Relaxed surfaces of Nb2HfMo (F-43m)

Miller indices refer to the conventional cell with roughly a = 6.6 Å. A slab's termination, or an adsorbate's site, needn't be the most stable one. Unless it was free, the lattice is the bulk crystal's, which may come from another functional.

A (110) slab (7 Hf, 7 Mo and 14 Nb atoms), relaxed in r2SCAN:
28
Lattice="4.6744 0 0 0 6.6106 0 0 0 29.0233" pbc="T T F"
Nb 2.337 1.617 7.509
Hf 0 3.317 7.473
Nb 0 0.015 7.688
Mo 2.337 4.973 7.739
Mo 0 1.653 9.797
Nb 2.337 3.287 9.812
Nb 0 4.961 9.809
Hf 2.337 0.022 9.892
Nb 2.337 1.666 12.2
Hf 0 3.299 12.164
Mo 2.337 4.947 12.195
Nb 0 6.607 12.189
Mo 0 1.64 14.512
Nb 2.337 3.312 14.512
Nb 0 4.961 14.512
Hf 2.337 6.599 14.512
Nb 2.337 1.666 16.823
Mo 2.337 4.947 16.828
Nb 0 6.607 16.834
Hf 0 3.299 16.859
Hf 2.337 0.022 19.131
Mo 0 1.653 19.227
Nb 2.337 3.287 19.211
Nb 0 4.961 19.214
Nb 0 0.015 21.335
Mo 2.337 4.973 21.285
Nb 2.337 1.617 21.515
Hf 0 3.317 21.55

A (311) slab (7 Hf, 7 Mo and 14 Nb atoms), relaxed in r2SCAN with the first 10 atoms held:
28
Lattice="4.6744 0 0 -2.3372 7.7516 0 0 0 28.454" pbc="T T F"
Mo 0 7.047 11.985
Nb 0 4.228 12.483
Nb 0 1.409 12.981
Hf 2.337 6.342 13.48
Mo 2.337 3.523 13.978
Nb 2.337 0.705 14.476
Nb 0 5.638 14.974
Hf 0 2.819 15.473
Mo 0 0 15.971
Nb 2.337 4.933 16.469
Hf 0 1.661 7.624
Mo 2.337 6.724 8.271
Nb 2.337 3.533 8.713
Nb 2.337 0.679 8.881
Hf 0 5.665 9.412
Mo 0 2.85 10.014
Nb 0 0.069 10.506
Nb 2.337 5.006 10.918
Hf 2.337 2.136 11.471
Nb 2.337 2.154 17.01
Hf 0 7.046 17.431
Mo 0 4.254 17.997
Nb 0 1.471 18.436
Nb 2.337 6.288 18.963
Hf 2.337 3.327 19.562
Mo 2.337 0.488 19.871
Nb 0 5.582 20.185
Nb 0 0.259 20.942

A (310) slab (10 Hf, 10 Mo and 20 Nb atoms), relaxed in r2SCAN:
40
Lattice="6.6106 0 0 0 10.4523 0 0 0 24.4071" pbc="T T F"
Hf 0.03 7.388 7.549
Nb 4.942 2.628 7.694
Nb 3.282 7.312 7.725
Mo 1.654 2.383 7.87
Hf 3.313 0.156 8.39
Nb 1.667 5.155 8.399
Nb 6.567 0.28 8.578
Mo 4.985 5.292 8.594
Nb 4.945 8.398 9.445
Mo 1.669 8.348 9.472
Nb 3.297 3.151 9.722
Hf 0.01 3.214 9.782
Nb 1.654 1.041 10.6
Mo 4.957 1.06 10.569
Hf 3.297 6.285 10.591
Nb 6.605 6.307 10.565
Nb 3.317 9.425 11.56
Hf 6.605 9.452 11.605
Mo 1.684 4.198 11.791
Nb 4.926 4.23 11.795
Nb 1.621 7.268 12.613
Mo 4.989 7.299 12.617
Hf 3.299 2.045 12.802
Nb 0.012 2.073 12.847
Nb 4.959 0.004 13.807
Nb 3.3 5.19 13.842
Hf 6.603 5.212 13.816
Mo 1.652 10.438 13.838
Hf 3.316 8.284 14.625
Nb 6.603 8.347 14.685
Mo 4.974 3.149 14.935
Nb 1.64 3.099 14.962
Nb 3.262 0.765 15.83
Mo 1.68 6.205 15.813
Hf 0.008 0.89 16.017
Nb 4.972 6.343 16.008
Mo 4.96 9.114 16.537
Nb 6.588 4.186 16.682
Nb 1.637 8.869 16.713
Hf 3.335 4.11 16.858

A (211) slab (8 Hf, 8 Mo and 16 Nb atoms), relaxed in r2SCAN with the first 16 atoms held:
32
Lattice="4.6744 0 0 0 11.4499 0 0 0 24.4457" pbc="T T F"
Hf 2.337 1.908 10.199
Nb 2.337 4.771 10.199
Nb 2.337 7.633 10.199
Mo 2.337 10.496 10.199
Nb 0 0.954 11.548
Nb 0 3.817 11.548
Mo 0 6.679 11.548
Hf 0 9.542 11.548
Nb 2.337 0 12.898
Mo 2.337 2.862 12.898
Hf 2.337 5.725 12.898
Nb 2.337 8.587 12.898
Hf 0 1.908 14.247
Nb 0 4.771 14.247
Nb 0 7.633 14.247
Mo 0 10.496 14.247
Nb 2.337 1.253 7.446
Hf 2.337 9.765 7.587
Nb 2.337 3.714 7.706
Mo 2.337 6.924 7.828
Nb 0 8.476 8.704
Mo 0 2.78 8.848
Hf 0 5.66 8.802
Nb 0 0.002 8.869
Nb 2.337 3.887 15.552
Mo 2.337 6.768 15.644
Nb 2.337 1.053 15.726
Hf 2.337 9.578 15.653
Nb 0 11.333 16.635
Mo 0 2.916 16.652
Nb 0 8.299 16.824
Hf 0 5.584 16.983

A (531) slab (10 Hf, 10 Mo and 20 Nb atoms), relaxed in r2SCAN with the first 16 atoms held:
40
Lattice="8.0963 0 0 -1.3494 7.9831 0 0 0 25.8946" pbc="T T F"
Hf 1.349 7.071 10.852
Mo 1.349 1.597 11.132
Nb 0 4.106 11.411
Nb 6.747 6.615 11.69
Hf 6.747 1.14 11.97
Mo 5.398 3.649 12.249
Nb 4.048 6.158 12.528
Nb 4.048 0.684 12.808
Hf 2.699 3.193 13.087
Mo 1.349 5.702 13.366
Nb 1.349 0.228 13.646
Nb 0 2.737 13.925
Hf 6.747 5.246 14.204
Mo 5.398 7.755 14.484
Nb 5.398 2.281 14.763
Nb 4.048 4.79 15.042
Hf 5.423 0.735 7.705
Mo 4.012 3.156 8.126
Nb 2.737 0.421 8.291
Nb 2.633 5.908 8.305
Hf 1.35 2.923 8.555
Mo 0.148 5.463 9.015
Nb 0.072 0.026 9.306
Nb 6.719 2.541 9.361
Hf 5.47 5.045 9.645
Mo 4.035 7.494 10.061
Nb 4.058 2.005 10.337
Nb 2.718 4.533 10.528
Hf 2.704 7.275 15.257
Mo 2.734 1.766 15.575
Nb 1.366 4.291 15.758
Nb -0.036 6.837 16.22
Hf 0.01 1.506 16.557
Mo 6.68 3.939 16.63
Nb 5.306 6.394 16.892
Nb 5.334 0.963 17.312
Hf 3.846 3.504 17.555
Mo 2.642 6.005 17.619
Nb 2.847 0.425 17.805
Nb 0.241 5.027 18.171

A (531) slab (10 Hf, 10 Mo and 20 Nb atoms), relaxed in r2SCAN with the first 16 atoms held:
40
Lattice="8.0963 0 0 -1.3494 7.9831 0 0 0 25.8946" pbc="T T F"
Nb 6.747 6.615 10.852
Hf 6.747 1.14 11.132
Mo 5.398 3.649 11.411
Nb 4.048 6.158 11.69
Nb 4.048 0.684 11.97
Hf 2.699 3.193 12.249
Mo 1.349 5.702 12.528
Nb 1.349 0.228 12.808
Nb 0 2.737 13.087
Hf 6.747 5.246 13.366
Mo 5.398 7.755 13.646
Nb 5.398 2.281 13.925
Nb 4.048 4.79 14.204
Hf 2.699 7.299 14.484
Mo 2.699 1.825 14.763
Nb 1.349 4.334 15.042
Nb 2.998 0.214 7.842
Hf 1.403 2.802 7.843
Mo 0.177 5.411 8.403
Nb 0.139 0.037 8.508
Nb 6.798 2.432 8.584
Hf 5.501 5.028 8.816
Mo 4.062 7.539 9.241
Nb 4.084 2.08 9.504
Nb 2.683 4.683 9.541
Hf 1.357 7.068 10.188
Mo 1.37 1.595 10.289
Nb 0 4.064 10.578
Nb -0.005 6.823 15.325
Hf -0.008 1.336 15.504
Mo 6.765 3.839 15.863
Nb 5.356 6.391 16.149
Nb 5.385 0.874 16.548
Hf 4.046 3.455 16.765
Mo 2.578 5.933 16.845
Nb 2.597 0.437 17.143
Nb 1.295 2.939 17.551
Mo 0.057 0.041 17.798
Hf -0.046 5.499 17.795
Nb 6.929 2.491 18.049

A (331) slab (7 Hf, 7 Mo and 14 Nb atoms), relaxed in r2SCAN with the first 10 atoms held:
28
Lattice="4.6744 0 0 2.3372 10.1877 0 0 0 25.2369" pbc="T T F"
Nb 4.674 7.507 10.912
Mo 2.337 5.898 11.291
Hf 4.674 4.29 11.671
Nb 2.337 2.681 12.05
Nb 4.674 1.072 12.429
Mo 4.674 9.651 12.808
Hf 2.337 8.043 13.187
Nb 4.674 6.434 13.566
Nb 2.337 4.826 13.945
Mo 4.674 3.217 14.325
Nb 1.993 1.703 7.834
Nb 6.88 10.105 8.076
Mo 4.684 8.687 8.474
Hf 2.379 6.957 8.601
Nb 4.732 5.278 8.961
Nb 2.34 3.851 9.488
Mo 4.629 2.174 9.631
Hf 2.284 0.565 10.255
Nb 2.308 9.125 10.537
Hf 2.347 1.601 14.63
Nb 2.346 10.158 15.091
Nb 4.68 8.509 15.472
Mo 2.337 6.882 15.755
Hf 4.666 5.378 16.299
Nb 2.331 3.715 16.598
Nb 4.683 2.08 16.798
Mo 2.352 0.514 17.028
Hf 2.353 8.934 17.548

A (210) slab (14 Hf, 14 Mo and 28 Nb atoms), relaxed in r2SCAN:
56
Lattice="6.6106 0 0 0 14.7818 0 0 0 25.3473" pbc="T T F"
Hf 3.348 0.013 7.691
Nb 0.008 14.581 7.856
Nb 4.999 12.554 8.284
Nb 1.61 5.509 8.44
Mo 1.665 12.615 8.448
Mo 4.971 5.221 8.589
Hf 0 3.027 8.834
Hf 3.269 10.36 8.933
Nb 3.249 3.163 9.025
Nb 0.02 10.395 9.123
Nb 5.009 8.158 9.584
Mo 4.981 0.712 9.721
Nb 1.644 0.764 9.69
Mo 1.623 8.231 9.79
Nb 6.606 5.945 10.48
Hf 3.314 6 10.503
Nb 3.309 13.285 10.484
Hf 0 13.28 10.58
Mo 1.669 3.741 11.072
Nb 4.931 3.728 11.116
Mo 4.949 11.039 11.213
Nb 1.648 11.055 11.244
Hf 3.3 1.522 11.917
Nb 6.595 1.51 11.858
Nb 3.314 8.896 11.882
Hf 6.599 8.885 11.968
Nb 1.647 6.652 12.674
Mo 4.978 6.652 12.674
Mo 1.697 14.043 12.674
Nb 4.897 14.043 12.674
Hf 6.599 4.418 13.379
Hf 3.3 11.782 13.43
Nb 3.314 4.407 13.465
Nb 6.595 11.794 13.489
Nb 1.648 2.249 14.104
Mo 4.949 2.264 14.134
Nb 4.931 9.575 14.231
Mo 1.669 9.563 14.276
Hf 0 0.024 14.768
Hf 3.314 7.304 14.844
Nb 3.309 0.019 14.863
Nb 6.606 7.359 14.868
Mo 1.623 5.073 15.557
Mo 4.981 12.592 15.627
Nb 1.644 12.54 15.658
Nb 5.009 5.146 15.763
Nb 0.02 2.908 16.224
Nb 3.249 10.14 16.322
Hf 3.269 2.943 16.414
Hf 0 10.276 16.513
Mo 4.971 8.083 16.759
Mo 1.665 0.689 16.899
Nb 1.61 7.795 16.907
Nb 4.999 0.75 17.064
Nb 0.008 13.504 17.491
Hf 3.348 13.291 17.656
